Relaxed surfaces of Ti2CoNi (Fm-3m)

Miller indices refer to the conventional cell with roughly a = 6.0 Å. A slab's termination, or an adsorbate's site, needn't be the most stable one. Unless it was free, the lattice is the bulk crystal's, which may come from another functional.

A (110) slab (5 Co, 5 Ni and 10 Ti atoms, net moment 1.9 μB), relaxed in r2SCAN with the first 4 atoms held:
20
Lattice="4.2328 0 0 0 5.986 0 0 0 23.1656" pbc="T T F"
Co 0 0 11.583
Ti 2.116 1.497 11.583
Ni 0 2.993 11.583
Ti 2.116 4.49 11.583
Ti 2.116 1.466 7.295
Ti 2.116 4.52 7.295
Co 0 0 7.59
Ni 0 2.993 7.58
Ni 2.116 0 9.433
Co 2.116 2.993 9.41
Ti 0 1.488 9.471
Ti 0 4.498 9.471
Ni 2.116 0 13.732
Ti 0 1.488 13.694
Ti 0 4.498 13.694
Co 2.116 2.993 13.756
Co 0 0 15.575
Ni 0 2.993 15.585
Ti 2.116 1.466 15.87
Ti 2.116 4.52 15.87

A (111) slab (6 Co, 6 Ni and 12 Ti atoms, net moment 1.4 μB), relaxed in r2SCAN with the first 10 atoms held:
24
Lattice="4.2328 0 0 0 7.3314 0 0 0 25.0681" pbc="T T F"
Ni 2.116 1.222 10.806
Ni 0 4.888 10.806
Ti 0 0 11.67
Ti 2.116 3.666 11.67
Co 0 2.444 12.534
Co 2.116 6.109 12.534
Ti 2.116 1.222 13.398
Ti 0 4.888 13.398
Ni 0 0 14.262
Ni 2.116 3.666 14.262
Ni 0 2.458 7.772
Ti 2.116 1.165 8.22
Ti 0 4.932 8.264
Co 2.116 3.669 9.093
Co 0 7.325 9.198
Ti 2.116 6.104 9.876
Ti 0 2.444 9.965
Ti 0 2.443 15.103
Ti 2.116 6.115 15.192
Co 0 4.894 15.87
Co 2.116 1.219 15.975
Ti 2.116 3.722 16.848
Ti 0 7.287 16.804
Ni 0 2.43 17.296

A (331) slab (16 Co, 16 Ni and 32 Ti atoms, net moment 3 μB), relaxed in r2SCAN with the first 22 atoms held:
64
Lattice="8.4656 0 0 2.1164 9.2251 0 0 0 25.6863" pbc="T T F"
Ti 2.116 5.341 11.127
Ti 6.349 5.341 11.127
Ni 4.233 3.884 11.47
Ni 8.466 3.884 11.47
Ti 2.116 2.428 11.813
Ti 6.349 2.428 11.813
Co 4.233 0.971 12.157
Co 8.466 0.971 12.157
Ti 4.233 8.74 12.5
Ti 8.466 8.74 12.5
Ni 2.116 7.283 12.843
Ni 6.349 7.283 12.843
Ti 4.233 5.826 13.186
Ti 8.466 5.826 13.186
Co 2.116 4.37 13.53
Co 6.349 4.37 13.53
Ti 4.233 2.913 13.873
Ti 8.466 2.913 13.873
Ni 2.116 1.457 14.216
Ni 6.349 1.457 14.216
Ti 0 0 14.56
Ti 4.233 0 14.56
Ni 4.237 2.67 7.706
Ti 2.048 1.44 7.776
Ti 6.418 1.429 7.775
Co 8.465 0.03 8.313
Co 4.236 0.066 8.268
Ti 4.217 7.798 8.32
Ti 8.483 7.781 8.317
Ni 6.346 6.369 8.94
Ti 4.233 4.849 8.977
Ti 8.466 4.813 8.986
Ni 2.12 6.364 8.951
Co 2.119 3.394 9.479
Co 6.348 3.392 9.476
Ti 8.465 1.99 9.738
Ti 4.234 1.948 9.799
Ni 2.115 0.446 10.064
Ni 6.352 0.446 10.065
Ti 6.352 8.257 10.437
Ti 2.114 8.263 10.462
Co 4.234 6.797 10.74
Co 8.465 6.774 10.719
Co 4.231 7.769 14.947
Co 8.466 7.792 14.967
Ti 2.113 6.309 15.249
Ti 6.351 6.302 15.225
Ni 4.235 4.895 15.623
Ni 8.462 4.895 15.622
Ti 2.115 3.393 15.888
Ti 6.349 3.351 15.948
Co 4.231 1.946 16.208
Co 8.466 1.948 16.21
Ti 2.116 0.492 16.71
Ti 6.348 0.527 16.7
Ni 2.119 8.197 16.747
Ni 6.346 8.202 16.735
Co 2.114 5.274 17.419
Co 6.35 5.311 17.373
Ti 4.249 6.768 17.366
Ti 8.448 6.785 17.37
Ti 4.301 3.901 17.911
Ti 8.396 3.912 17.912
Ni 2.112 2.671 17.98

A (211) slab (9 Co, 9 Ni and 18 Ti atoms, net moment 0.5 μB), relaxed in r2SCAN with the first 12 atoms held:
36
Lattice="4.2328 0 0 0 10.3681 0 0 0 24.4752" pbc="T T F"
Ti 0 0.864 11.016
Co 0 3.456 11.016
Ti 0 6.048 11.016
Ni 0 8.64 11.016
Co 2.116 0 12.238
Ti 2.116 2.592 12.238
Ni 2.116 5.184 12.238
Ti 2.116 7.776 12.238
Ni 0 1.728 13.459
Ti 0 4.32 13.459
Co 0 6.912 13.459
Ti 0 9.504 13.459
Ti 2.116 0.819 7.423
Ti 2.116 5.959 7.436
Ni 2.116 8.617 7.649
Co 2.116 3.422 7.696
Ti 0 2.619 8.502
Ti 0 7.815 8.497
Ni 0 5.31 8.634
Co 0 0.081 8.655
Ni 2.116 1.616 9.792
Ti 2.116 4.256 9.794
Co 2.116 6.837 9.776
Ti 2.116 9.474 9.811
Ti 2.116 0.894 14.665
Co 2.116 3.531 14.699
Ti 2.116 6.112 14.681
Ni 2.116 8.752 14.684
Ni 0 5.058 15.841
Co 0 10.287 15.82
Ti 0 2.553 15.978
Ti 0 7.75 15.973
Ni 2.116 1.751 16.826
Co 2.116 6.946 16.779
Ti 2.116 4.41 17.039
Ti 2.116 9.549 17.052
